Relaxed crystal structures

CdSe (Fm-3m), relaxed in r2SCANh:
{"group": "Fm-3m", "cell": {"a": 5.675}, "sites": [["Cd", "4a", 0, 0, 0], ["Se", "4b", 0.5, 0.5, 0.5]]}

AcAs (Fm-3m), relaxed in r2SCANh:
{"group": "Fm-3m", "cell": {"a": 6.443}, "sites": [["Ac", "4a", 0, 0, 0], ["As", "4b", 0.5, 0.5, 0.5]]}

GeS (Fm-3m), relaxed in r2SCANh:
{"group": "Fm-3m", "cell": {"a": 5.4}, "sites": [["Ge", "4a", 0, 0, 0], ["S", "4b", 0.5, 0.5, 0.5]]}

MgTe (Fm-3m), relaxed in r2SCANh:
{"group": "Fm-3m", "cell": {"a": 5.947}, "sites": [["Mg", "4a", 0, 0, 0], ["Te", "4b", 0.5, 0.5, 0.5]]}

CaTe (Fm-3m), relaxed in r2SCANh:
{"group": "Fm-3m", "cell": {"a": 6.382}, "sites": [["Ca", "4a", 0, 0, 0], ["Te", "4b", 0.5, 0.5, 0.5]]}

BaPt (Fm-3m), relaxed in r2SCANh:
{"group": "Fm-3m", "cell": {"a": 6.401}, "sites": [["Ba", "4a", 0, 0, 0], ["Pt", "4b", 0.5, 0.5, 0.5]]}
